Relaxed structures from a DFT study of interstitial H in amorphous InGaZnO4 (cooled at 270 K/ps)

They can include metastable forms and reference structures, such as a clean host or a free molecule. Learned potentials proposed many of the starting structures, and made any amorphous part.

A periodic cell (24 Ga, 1 H, 24 In, 96 O and 24 Zn atoms, charge +1), relaxed in r2SCAN:
169
Lattice="12.9558 0 0 0 12.9558 0 0 0 12.9558" pbc="T T T"
O 4.547 4.392 0.155
Ga 10.174 5.19 0.446
O 9.406 6.849 0.373
Zn 4.584 11.862 0.408
O 10.576 1.42 0.632
Zn 4.463 2.151 0.653
Zn 7.614 3.436 0.699
Ga 1.926 10.81 0.785
Ga 5.269 5.992 0.914
O 6.058 10.569 0.967
O 7.895 12.811 1.077
Zn 12.356 0.125 1.26
O 2.539 1.524 1.257
O 11.731 4.638 1.287
O 3.745 7.016 1.263
O 9.704 9.777 1.337
O 9.329 3.846 1.366
O 1.784 4.242 1.517
In 0.485 5.835 1.521
O 12.298 7.748 1.497
O 0.47 11.41 1.626
O 4.898 0.328 1.675
O 6.217 2.573 1.779
Ga 10.908 2.884 1.855
Zn 9.524 7.957 1.874
In 11.757 10.22 1.908
O 3.318 10.392 1.913
Zn 9.072 11.533 2.047
O 12.584 1.901 2.095
Ga 6.613 0.744 2.167
Ga 1.307 2.597 2.164
O 6.226 5.417 2.391
O 10.876 12.14 2.405
Zn 3.813 8.453 2.488
Ga 6.137 10.304 2.828
Zn 3.343 0.717 2.96
O 5.711 8.551 3.003
Ga 6.017 3.75 3.208
O 7.839 10.772 3.317
O 10.016 7.181 3.478
O 10.367 2.405 3.593
O 0.776 6.36 3.561
Zn 10.917 0.569 3.674
Zn 6.252 6.864 3.738
In 12.053 7.526 3.734
Ga 3.222 10.87 3.749
O 12.251 9.575 3.802
O 7.209 0.582 3.879
O 1.744 2.206 3.93
O 4.338 4.01 3.941
O 5.024 11.345 3.91
H 4.229 4.982 4.039
O 2.239 12.351 4.033
O 3.039 9.102 4.238
O 4.436 1.532 4.385
O 7.385 3.359 4.357
O 4.47 6.55 4.684
Zn 2.181 6.264 4.792
Ga 8.204 1.734 5.014
Ga 3.161 2.823 5.026
Ga 8.338 11.268 4.979
O 7.485 6.574 5.13
O 9.411 12.856 5.136
Zn 11.223 3.035 5.197
In 5.518 12.951 5.272
In 1.16 0.574 5.386
O 12.014 0.879 5.404
In 9.245 7.681 5.353
Ga 4.111 8.25 5.45
O 9.327 9.817 5.526
O 2.438 4.524 5.695
In 8.226 4.661 5.699
Zn 12.294 9.663 5.68
O 11.459 7.745 5.849
O 9.433 2.762 6.1
O 12.205 4.293 6.223
O 7.035 11.571 6.248
O 5.383 9.192 6.345
O 9.792 5.807 6.433
O 2.885 7.226 6.447
Ga 10.802 12.83 6.402
O 6.925 1.386 6.458
O 2.484 1.747 6.453
Zn 4.284 5.694 6.51
O 11.396 11.154 6.792
O 4.267 12.292 6.83
Ga 0.998 4.49 6.887
Ga 11.597 6.12 6.859
O 0.798 9.516 6.931
O 0.423 6.234 7.374
O 8.418 8.127 7.456
Ga 6.582 8.302 7.485
O 0.936 12.611 7.504
O 7.425 4.543 7.587
In 9.743 9.87 7.563
O 4.827 4.294 7.66
In 7.737 12.77 7.752
O 9.812 0.513 7.88
Zn 10.314 2.494 7.941
O 5.463 6.898 7.928
In 1.613 7.932 7.915
In 4.743 10.627 7.925
In 6.246 2.638 8.011
In 2.997 0.518 8.107
Zn 8.84 6.11 8.222
O 1.741 3.718 8.334
In 12.94 10.727 8.367
O 12.139 2.153 8.667
O 10.749 6.425 8.792
O 3.325 9.291 8.756
O 11.311 9.342 8.769
Ga 0.049 0.583 8.871
O 4.366 1.944 8.935
Ga 6.245 5.368 8.86
O 8.721 11.139 8.932
O 6.239 9.44 8.951
O 9.695 3.834 9.147
O 6.999 0.917 9.286
In 3.563 3.947 9.295
O 3.989 12.003 9.531
O 11.904 12.221 9.638
O 7.613 6.381 9.705
O 2.204 7.026 9.689
In 4.307 7.633 9.694
O 1.605 1.024 9.822
O 6.494 3.619 9.894
Ga 10.981 7.954 9.87
In 9.886 12.659 9.949
In 0.694 3.072 10.009
Ga 10.896 4.955 9.979
Zn 7.832 9.65 10.028
O 12.658 4.855 10.202
O 4.785 5.613 10.154
O 0.972 10.498 10.182
In 5.22 0.665 10.476
Ga 1.021 6.054 10.714
In 2.966 10.472 10.663
In 8.447 3.312 10.788
O 12.465 7.425 10.783
O 9.413 8.381 10.769
O 2.263 4.438 10.893
O 10.073 1.518 10.969
Zn 12.668 11.339 11.389
Zn 5.611 4.399 11.502
O 4.213 8.836 11.482
O 9.963 4.917 11.551
In 8.074 6.657 11.716
O 3.945 1.727 11.795
O 5.818 12.216 11.835
O 7.595 9.805 11.938
O 9.067 12.069 11.861
Zn 11.785 1.661 11.984
O 0.511 2.56 12.009
In 1.948 0.935 12.105
O 7.387 4.699 12.207
O 12.934 0.009 12.33
O 7.708 2 12.257
Zn 9.678 9.682 12.3
O 2.82 11.844 12.431
In 12.863 8.351 12.534
O 11.643 10.062 12.465
Ga 9.094 0.873 12.638
O 1.35 6.5 12.556
Ga 7.313 11.545 12.592
Zn 2.954 7.799 12.665
Zn 5.887 9.004 12.689
O 1.725 9.313 12.696
Zn 2.601 4.365 12.755
O 6.261 7.141 12.78

A periodic cell (24 Ga, 1 H, 24 In, 96 O and 24 Zn atoms, charge +1), relaxed in HSE06:
169
Lattice="12.9558 0 0 0 12.9558 0 0 0 12.9558" pbc="T T T"
O 4.545 4.411 0.149
Ga 10.173 5.178 0.436
O 9.401 6.832 0.366
Zn 4.586 11.878 0.408
O 10.588 1.421 0.618
Zn 4.46 2.13 0.653
Zn 7.627 3.434 0.695
Ga 1.926 10.802 0.787
Ga 5.268 6.003 0.912
O 6.048 10.574 0.97
O 7.893 12.818 1.073
Zn 12.373 0.124 1.263
O 2.547 1.52 1.251
O 11.732 4.631 1.267
O 3.761 7.04 1.258
O 9.723 9.778 1.346
O 9.341 3.841 1.364
O 1.776 4.241 1.506
In 0.474 5.819 1.519
O 12.294 7.71 1.49
O 0.469 11.399 1.625
O 4.907 0.335 1.687
O 6.226 2.579 1.784
Ga 10.924 2.881 1.84
Zn 9.543 7.946 1.857
In 11.752 10.243 1.924
O 3.306 10.394 1.926
Zn 9.073 11.538 2.045
O 12.603 1.907 2.064
Ga 6.622 0.752 2.173
Ga 1.32 2.595 2.153
O 6.213 5.423 2.391
O 10.877 12.149 2.405
Zn 3.826 8.467 2.495
Ga 6.136 10.317 2.83
Zn 3.337 0.715 2.973
O 5.716 8.568 3.024
Ga 6.029 3.76 3.207
O 7.833 10.795 3.322
O 0.772 6.362 3.549
O 10.031 7.204 3.478
O 10.405 2.417 3.577
Zn 10.9 0.571 3.688
Zn 6.252 6.869 3.742
In 12.06 7.528 3.721
O 12.257 9.566 3.794
Ga 3.222 10.867 3.756
O 7.203 0.606 3.889
O 1.757 2.19 3.917
O 5.02 11.35 3.914
O 4.37 4.003 3.986
O 2.234 12.339 4.05
H 4.259 4.97 4.085
O 3.046 9.104 4.251
O 4.425 1.515 4.409
O 7.39 3.382 4.367
O 4.472 6.549 4.695
Zn 2.189 6.244 4.773
Ga 8.173 1.755 5.035
Ga 3.154 2.809 5.029
Ga 8.342 11.267 4.984
O 7.514 6.568 5.106
O 9.42 12.843 5.134
Zn 11.214 3.048 5.189
In 9.253 7.679 5.346
In 5.518 12.946 5.28
In 1.158 0.56 5.387
O 12.023 0.849 5.407
Ga 4.108 8.248 5.459
O 9.308 9.807 5.545
O 2.423 4.511 5.684
In 8.224 4.672 5.717
Zn 12.293 9.653 5.679
O 11.46 7.735 5.832
O 9.43 2.763 6.093
O 12.2 4.301 6.216
O 7.047 11.601 6.245
O 9.789 5.818 6.437
O 2.884 7.217 6.445
O 5.367 9.189 6.363
Ga 10.803 12.813 6.399
O 6.916 1.404 6.474
O 2.466 1.733 6.45
Zn 4.285 5.701 6.522
Ga 11.594 6.12 6.847
O 11.389 11.139 6.797
O 4.283 12.296 6.849
Ga 0.988 4.492 6.878
O 0.785 9.501 6.949
O 0.415 6.234 7.362
O 8.405 8.131 7.46
Ga 6.573 8.326 7.51
O 0.94 12.592 7.502
O 7.414 4.557 7.589
In 9.741 9.863 7.569
O 4.826 4.303 7.672
In 7.74 12.782 7.752
O 9.812 0.503 7.874
In 1.606 7.917 7.898
In 4.727 10.626 7.933
Zn 10.318 2.478 7.954
In 6.231 2.642 8.026
O 5.464 6.92 7.962
In 2.997 0.518 8.098
Zn 8.831 6.153 8.224
O 1.737 3.73 8.324
In 12.935 10.715 8.371
O 12.155 2.136 8.66
O 10.74 6.426 8.805
O 3.33 9.281 8.758
O 11.302 9.332 8.771
Ga 0.064 0.57 8.864
O 4.35 1.952 8.934
Ga 6.244 5.374 8.869
O 6.259 9.504 8.933
O 8.741 11.152 8.922
O 9.701 3.812 9.163
O 6.949 0.902 9.264
In 3.551 3.946 9.283
O 3.974 11.996 9.531
O 11.916 12.212 9.631
O 7.612 6.373 9.725
O 2.171 7.029 9.678
In 4.261 7.612 9.697
O 1.615 1.024 9.803
O 6.498 3.625 9.89
Ga 10.973 7.954 9.883
In 9.908 12.645 9.941
In 0.694 3.072 9.988
Ga 10.892 4.952 9.977
Zn 7.834 9.689 10.036
O 4.769 5.608 10.146
O 12.652 4.846 10.194
O 0.981 10.493 10.173
In 5.195 0.646 10.46
Ga 1.005 6.048 10.715
In 2.963 10.469 10.652
In 8.441 3.343 10.788
O 12.441 7.413 10.813
O 9.41 8.394 10.779
O 2.26 4.437 10.875
O 10.099 1.484 10.953
Zn 12.684 11.326 11.392
Zn 5.612 4.416 11.499
O 9.963 4.905 11.547
O 4.194 8.83 11.466
In 8.066 6.66 11.725
O 3.945 1.699 11.794
O 5.818 12.237 11.839
O 7.589 9.83 11.942
O 9.063 12.073 11.851
Zn 11.804 1.636 11.977
O 0.527 2.538 11.968
In 1.954 0.932 12.092
O 7.75 2.018 12.243
O 7.386 4.706 12.208
Zn 9.682 9.698 12.306
O 0.009 12.951 12.332
O 2.82 11.823 12.428
O 11.652 10.056 12.47
Ga 9.119 0.877 12.609
O 1.351 6.481 12.553
In 12.849 8.342 12.55
Ga 7.307 11.566 12.593
Zn 2.603 4.391 12.744
Zn 2.935 7.8 12.669
Zn 5.883 9.013 12.674
O 1.7 9.301 12.718
O 6.267 7.149 12.782

A periodic cell (24 Ga, 24 In, 96 O and 24 Zn atoms), relaxed in r2SCAN:
168
Lattice="12.9558 0 0 0 12.9558 0 0 0 12.9558" pbc="T T T"
O 4.489 4.356 0.146
Zn 4.6 11.904 0.302
Ga 10.11 5.133 0.432
O 9.375 6.808 0.365
O 10.58 1.402 0.618
Zn 4.449 2.166 0.649
Zn 7.53 3.435 0.768
Ga 1.951 10.765 0.818
O 6.013 10.594 0.931
Ga 5.19 5.95 0.956
O 7.88 12.812 1.069
Zn 12.346 0.114 1.228
O 2.514 1.497 1.217
O 11.685 4.586 1.247
O 3.665 6.972 1.318
O 9.717 9.77 1.329
O 9.287 3.8 1.376
In 0.411 5.795 1.429
O 1.774 4.225 1.512
O 12.205 7.75 1.466
O 4.898 0.314 1.607
O 0.461 11.405 1.578
Zn 9.623 7.932 1.837
O 6.139 2.591 1.863
Ga 10.878 2.851 1.852
In 11.763 10.21 1.91
O 3.256 10.269 1.996
Zn 9.061 11.527 2.035
O 12.576 1.879 2.101
Ga 6.585 0.756 2.173
Ga 1.301 2.57 2.151
O 6.097 5.344 2.442
O 10.872 12.125 2.396
Zn 3.776 8.334 2.676
Ga 6.101 10.287 2.79
Zn 3.312 0.621 2.882
O 5.728 8.523 2.884
O 7.814 10.756 3.287
Ga 5.915 3.72 3.383
O 0.779 6.305 3.428
O 10.048 7.159 3.467
O 10.366 2.374 3.595
Zn 10.955 0.548 3.672
Zn 6.158 6.846 3.724
In 12.091 7.497 3.734
O 12.309 9.546 3.785
Ga 3.203 10.826 3.804
O 7.244 0.556 3.858
O 1.803 2.182 3.894
O 5.009 11.324 3.887
O 2.201 12.316 4.007
O 4.452 1.423 4.239
Zn 2.452 5.922 4.187
O 7.498 3.351 4.278
O 4.236 6.707 4.443
O 2.981 9.122 4.413
O 4.611 4.004 4.619
Ga 8.342 11.266 4.938
Ga 8.235 1.735 4.985
Ga 3.262 2.748 4.992
O 7.434 6.575 5.088
O 9.439 12.836 5.118
Zn 11.202 3.058 5.185
In 5.542 12.926 5.236
In 9.211 7.68 5.309
In 1.187 0.578 5.365
O 12.04 0.866 5.392
O 2.311 4.504 5.535
O 9.327 9.814 5.495
Ga 4.007 8.179 5.615
In 8.193 4.665 5.678
Zn 12.346 9.64 5.665
O 11.457 7.751 5.826
O 9.446 2.757 6.102
O 12.167 4.336 6.189
Zn 4.171 5.342 6.151
O 7.051 11.575 6.216
O 5.368 9.175 6.342
O 6.932 1.397 6.427
O 2.553 1.726 6.415
O 9.756 5.83 6.397
Ga 10.827 12.813 6.387
Ga 0.98 4.569 6.802
O 3.157 7.043 6.775
O 11.435 11.134 6.766
O 4.279 12.307 6.803
Ga 11.557 6.136 6.851
O 0.849 9.493 6.919
O 0.377 6.256 7.386
O 8.445 8.133 7.444
Ga 6.613 8.4 7.511
In 9.773 9.862 7.532
O 0.962 12.604 7.483
O 7.438 4.558 7.584
O 4.863 4.365 7.661
In 7.75 12.768 7.727
O 9.833 0.504 7.855
Zn 10.309 2.483 7.925
In 1.641 7.874 7.87
In 4.743 10.651 7.906
In 6.246 2.665 7.981
In 3.013 0.519 8.093
O 5.617 7.023 8.143
O 1.728 3.761 8.247
Zn 8.812 6.129 8.2
In 0.017 10.698 8.354
O 12.145 2.135 8.635
O 11.343 9.308 8.734
Ga 0.06 0.569 8.843
O 10.721 6.414 8.779
O 3.347 9.321 8.773
O 4.357 1.975 8.905
Ga 6.239 5.39 8.863
O 6.358 9.672 8.869
O 8.792 11.159 8.908
O 9.684 3.792 9.146
O 6.997 0.928 9.244
In 3.544 3.992 9.229
O 3.971 12.032 9.522
O 11.923 12.207 9.608
O 2.13 7.093 9.741
In 4.238 7.591 9.674
O 1.608 1.041 9.792
O 7.695 6.245 9.774
In 0.695 3.083 9.941
O 6.477 3.604 9.895
Ga 10.95 7.949 9.855
In 9.912 12.668 9.936
Ga 10.858 4.938 9.967
Zn 7.867 9.726 10.045
O 12.625 4.842 10.175
O 4.752 5.584 10.168
O 0.983 10.504 10.181
In 5.228 0.692 10.437
Ga 0.967 6.054 10.704
In 2.981 10.457 10.651
In 8.412 3.338 10.801
O 2.232 4.444 10.843
O 12.386 7.383 10.818
O 9.4 8.418 10.753
O 10.07 1.507 10.971
Zn 12.678 11.346 11.377
Zn 5.581 4.383 11.503
O 4.2 8.809 11.483
O 9.949 4.842 11.552
O 3.946 1.695 11.789
In 8.001 6.66 11.759
O 5.851 12.213 11.757
O 9.064 12.059 11.851
Zn 11.786 1.688 11.963
O 0.519 2.576 11.963
O 7.582 9.787 11.957
In 1.943 0.929 12.072
O 12.93 0.028 12.297
O 7.698 2.012 12.281
O 7.34 4.689 12.26
Zn 9.677 9.707 12.29
O 11.637 10.08 12.437
O 2.817 11.808 12.439
O 1.314 6.478 12.545
In 12.841 8.364 12.52
Ga 9.081 0.873 12.629
Ga 7.306 11.54 12.588
Zn 2.547 4.331 12.71
Zn 2.95 7.797 12.71
Zn 5.853 8.987 12.722
O 1.71 9.291 12.7
O 6.189 7.114 12.824

A periodic cell (24 Ga, 1 H, 24 In, 96 O and 24 Zn atoms, charge -1), relaxed in r2SCAN:
169
Lattice="12.9558 0 0 0 12.9558 0 0 0 12.9558" pbc="T T T"
O 4.418 3.992 0.126
O 9.957 6.896 0.209
Zn 4.644 12.049 0.25
Ga 10.313 5.13 0.355
O 10.531 1.464 0.591
Zn 4.363 2.128 0.623
O 4.654 7.387 0.623
O 7.367 7.67 0.589
Zn 7.618 3.59 0.723
Ga 2.029 10.594 0.86
O 5.978 10.639 0.94
Ga 6.116 6.298 0.964
O 11.847 4.461 1.099
O 7.908 12.87 1.082
O 2.461 1.347 1.268
O 9.673 9.744 1.327
Zn 12.44 12.934 1.3
O 9.358 3.956 1.38
O 1.783 4.135 1.531
In 0.506 5.76 1.521
O 12.514 7.763 1.524
O 0.473 11.212 1.523
O 4.952 0.424 1.615
Zn 9.085 7.866 1.708
Ga 10.92 2.858 1.812
O 6.341 2.689 1.883
In 11.718 10.085 1.908
Zn 9.056 11.489 2.038
O 12.562 1.784 2.055
Ga 6.646 0.872 2.173
Ga 1.283 2.488 2.152
O 3.179 10.025 2.16
Zn 3.803 8.127 2.369
O 10.89 12.084 2.365
H 2.772 6.865 2.542
O 6.244 5.541 2.605
Ga 6.002 10.321 2.799
Zn 3.364 0.562 2.922
O 5.55 8.588 3.099
Ga 5.751 3.847 3.234
O 9.931 7.305 3.336
O 7.733 10.8 3.284
O 10.356 2.398 3.528
Zn 10.84 0.535 3.64
O 0.582 5.988 3.593
In 12.037 7.406 3.662
O 4.023 4.052 3.751
Zn 2.704 5.64 3.841
O 12.237 9.471 3.799
O 7.228 0.644 3.892
O 1.642 2.173 3.938
Ga 3.145 10.717 3.931
O 4.914 11.405 3.856
Zn 6.075 6.96 3.981
O 2.195 12.287 3.999
O 4.42 1.499 4.307
O 7.09 3.492 4.512
O 4.321 6.626 4.842
Ga 3.137 2.799 4.904
O 2.803 9.275 4.923
Ga 8.309 11.263 4.939
Ga 8.014 1.907 5.015
Zn 11.18 3.037 5.117
O 9.47 12.747 5.07
In 5.495 12.951 5.244
In 1.157 0.554 5.348
O 7.429 6.72 5.274
In 9.261 7.716 5.271
O 12.001 0.875 5.373
O 9.271 9.82 5.54
O 2.378 4.538 5.598
Zn 12.365 9.573 5.65
In 8.085 4.768 5.774
O 11.433 7.685 5.786
Ga 3.959 8.206 5.772
O 9.346 2.827 6.007
O 12.124 4.254 6.23
O 7.026 11.642 6.213
Ga 10.823 12.768 6.34
O 2.492 1.754 6.406
Zn 4.019 5.476 6.398
O 9.729 5.836 6.448
O 5.406 9.193 6.371
O 6.857 1.426 6.484
Ga 0.964 4.518 6.773
Ga 11.545 6.086 6.821
O 11.452 11.111 6.773
O 4.255 12.346 6.812
O 0.752 9.426 6.983
O 3.286 7.155 7.198
O 0.353 6.203 7.377
O 8.523 8.175 7.527
Ga 6.69 8.441 7.478
O 0.949 12.584 7.46
In 9.813 9.885 7.562
O 4.841 4.346 7.66
O 7.437 4.533 7.71
In 7.77 12.828 7.717
O 9.853 0.537 7.804
Zn 10.391 2.499 7.778
In 4.73 10.671 7.883
In 6.226 2.722 8.031
In 1.52 7.847 7.96
In 2.999 0.556 8.08
Zn 8.848 6.276 8.246
O 5.803 7.015 8.169
O 1.702 3.799 8.276
In 0.042 10.72 8.379
O 12.169 2.143 8.592
Ga 0.058 0.57 8.809
O 10.765 6.425 8.832
O 11.369 9.341 8.799
O 3.289 9.404 8.751
O 6.391 9.741 8.808
O 4.373 2.001 8.932
O 8.801 11.218 8.894
O 9.771 3.768 9.041
Ga 6.331 5.424 9.016
In 3.534 4.021 9.244
O 7.096 1.039 9.285
In 4.215 7.603 9.439
O 3.994 12.043 9.517
O 11.93 12.225 9.619
O 1.6 1.026 9.76
O 2.11 7.11 9.826
O 7.802 6.242 9.879
Ga 11.029 7.964 9.904
In 9.929 12.693 9.927
In 0.685 3.06 9.955
O 6.522 3.67 10.04
Ga 10.837 4.924 9.972
Zn 7.824 9.833 10.036
O 4.758 5.612 10.17
O 1.016 10.542 10.207
In 5.227 0.663 10.398
O 12.574 4.785 10.366
In 8.5 3.11 10.573
O 9.446 8.446 10.74
In 3.032 10.417 10.67
O 2.221 4.409 10.845
Ga 0.988 5.996 10.771
O 10.073 1.542 10.934
O 12.459 7.362 10.853
O 4.384 8.794 11.288
Zn 12.665 11.293 11.399
O 9.771 4.783 11.504
Zn 5.502 4.368 11.598
O 3.888 1.426 11.795
In 8.362 6.747 11.776
O 9.064 12.145 11.845
O 5.942 12.291 11.761
O 7.609 9.858 11.921
Zn 11.801 1.654 12.04
O 0.551 2.493 11.959
In 1.91 0.811 12.088
O 7.75 2.192 12.284
Zn 9.699 9.658 12.316
O 12.891 12.923 12.336
Zn 3.12 7.643 12.438
O 11.665 9.984 12.432
O 2.859 11.705 12.517
Ga 9.041 0.922 12.645
O 1.473 6.406 12.593
In 0.011 8.331 12.551
O 1.893 9.182 12.623
Ga 7.34 11.555 12.618
Zn 2.557 4.238 12.729
O 6.971 5.196 12.659
Zn 5.9 8.947 12.767

A periodic cell (24 Ga, 1 H, 24 In, 96 O and 24 Zn atoms, charge -1), relaxed in HSE06:
169
Lattice="12.9558 0 0 0 12.9558 0 0 0 12.9558" pbc="T T T"
O 4.365 3.893 0.019
Zn 4.67 12.186 0.035
O 9.919 6.786 0.34
Ga 10.307 5.048 0.394
O 10.564 1.434 0.572
Zn 4.37 2.101 0.629
O 4.678 7.397 0.596
O 7.379 7.699 0.558
Zn 7.611 3.581 0.722
Ga 2.058 10.545 0.871
O 5.977 10.687 0.904
Ga 6.153 6.337 0.952
O 11.855 4.402 1.115
O 7.914 12.886 1.084
O 2.487 1.335 1.243
O 9.687 9.754 1.322
Zn 12.485 12.897 1.304
O 9.362 3.858 1.392
In 0.484 5.728 1.52
O 12.509 7.704 1.516
O 0.498 11.17 1.521
O 4.999 0.391 1.576
O 1.784 4.128 1.55
Zn 9.109 7.884 1.734
Ga 10.951 2.798 1.814
O 6.32 2.709 1.893
In 11.723 10.094 1.919
O 12.597 1.747 2.031
Ga 1.303 2.466 2.135
Zn 9.088 11.497 2.061
Ga 6.653 0.895 2.179
O 3.154 9.973 2.213
Zn 3.841 8.101 2.347
O 10.918 12.079 2.369
H 2.767 6.851 2.509
O 6.223 5.578 2.588
Ga 5.999 10.36 2.77
Zn 3.387 0.523 2.896
O 5.579 8.618 3.07
Ga 5.754 3.892 3.231
O 7.734 10.823 3.283
O 9.922 7.336 3.384
O 10.408 2.371 3.53
O 0.549 5.987 3.58
Zn 10.868 0.505 3.679
In 12.018 7.401 3.658
O 4.036 4.058 3.78
Zn 2.67 5.613 3.797
O 12.217 9.457 3.804
O 4.912 11.427 3.834
O 7.251 0.705 3.889
O 1.653 2.144 3.915
Ga 3.151 10.714 3.95
Zn 6.099 6.996 3.977
O 2.194 12.277 3.981
O 4.415 1.488 4.277
O 7.09 3.584 4.508
O 4.312 6.656 4.788
Ga 3.13 2.781 4.882
Ga 8.313 11.245 4.95
Ga 7.958 1.999 5.007
Zn 11.135 3.097 5.1
O 2.846 9.396 5.106
O 9.51 12.682 5.064
In 5.496 0.014 5.224
In 1.171 0.53 5.33
O 7.451 6.739 5.263
In 9.262 7.742 5.31
O 12.035 0.798 5.379
O 2.331 4.521 5.554
O 9.222 9.817 5.646
Zn 12.277 9.556 5.678
In 8.066 4.818 5.83
O 11.419 7.663 5.779
Ga 3.989 8.194 5.768
O 9.319 2.868 5.991
O 12.086 4.263 6.247
O 7.02 11.709 6.175
Zn 3.986 5.449 6.307
Ga 10.837 12.732 6.347
O 2.476 1.746 6.383
O 5.43 9.173 6.374
O 6.819 1.489 6.461
O 9.701 5.882 6.52
Ga 0.941 4.516 6.748
Ga 11.538 6.098 6.846
O 11.396 11.075 6.839
O 4.215 12.391 6.766
O 0.66 9.374 7.028
O 3.333 7.13 7.183
O 0.366 6.208 7.335
O 0.941 12.564 7.479
O 4.767 4.295 7.566
O 8.487 8.227 7.614
Ga 6.677 8.541 7.581
In 7.788 12.911 7.641
O 7.361 4.53 7.716
In 9.72 9.929 7.701
O 9.867 0.56 7.779
Zn 10.414 2.51 7.79
In 4.569 10.666 7.754
In 1.558 7.826 7.913
In 6.173 2.749 8.035
In 2.976 0.584 8.066
O 1.673 3.786 8.244
Zn 8.893 6.388 8.316
O 5.869 7.093 8.309
In 0.004 10.695 8.402
O 12.183 2.124 8.623
O 3.239 9.373 8.719
O 6.253 9.938 8.747
Ga 0.067 0.548 8.827
O 10.833 6.422 8.846
O 11.297 9.388 8.897
O 8.694 11.346 8.921
O 4.333 2.016 8.972
O 9.78 3.776 9.045
Ga 6.388 5.448 9.069
O 7.035 1.037 9.213
In 3.508 4.066 9.174
In 4.197 7.591 9.442
O 3.939 12.032 9.459
O 11.915 12.228 9.637
O 1.613 1.021 9.766
O 2.141 7.049 9.765
In 0.697 3.055 9.945
O 7.887 6.147 9.933
Ga 11.108 7.939 9.944
In 9.929 12.73 9.923
O 6.54 3.659 10.041
Ga 10.857 4.912 9.981
O 4.769 5.583 10.131
O 1.008 10.538 10.207
Zn 7.25 10.548 10.176
In 5.242 0.591 10.3
O 12.589 4.772 10.384
In 8.514 3.166 10.589
In 3.017 10.407 10.627
O 2.235 4.385 10.799
Ga 1.021 5.981 10.763
O 12.58 7.376 10.848
O 10.083 1.565 10.924
O 9.623 8.257 10.921
O 4.366 8.802 11.255
Zn 12.665 11.276 11.414
O 9.817 4.748 11.527
O 6.088 12.055 11.483
Zn 5.51 4.371 11.581
In 8.423 6.746 11.812
O 9.073 12.176 11.844
O 4.025 1.074 11.896
O 0.615 2.463 11.944
O 7.664 9.885 11.903
Zn 11.847 1.636 12.049
In 1.937 0.771 12.073
O 7.767 2.195 12.27
Zn 9.707 9.645 12.285
O 12.936 12.908 12.337
Zn 3.125 7.627 12.436
O 11.688 9.979 12.469
O 2.862 11.621 12.498
Ga 9.071 0.944 12.617
O 1.527 6.322 12.594
In 0 8.321 12.578
Zn 2.516 4.268 12.717
O 6.964 5.194 12.671
O 1.883 9.12 12.666
Ga 7.373 11.555 12.71
Zn 5.925 8.969 12.754
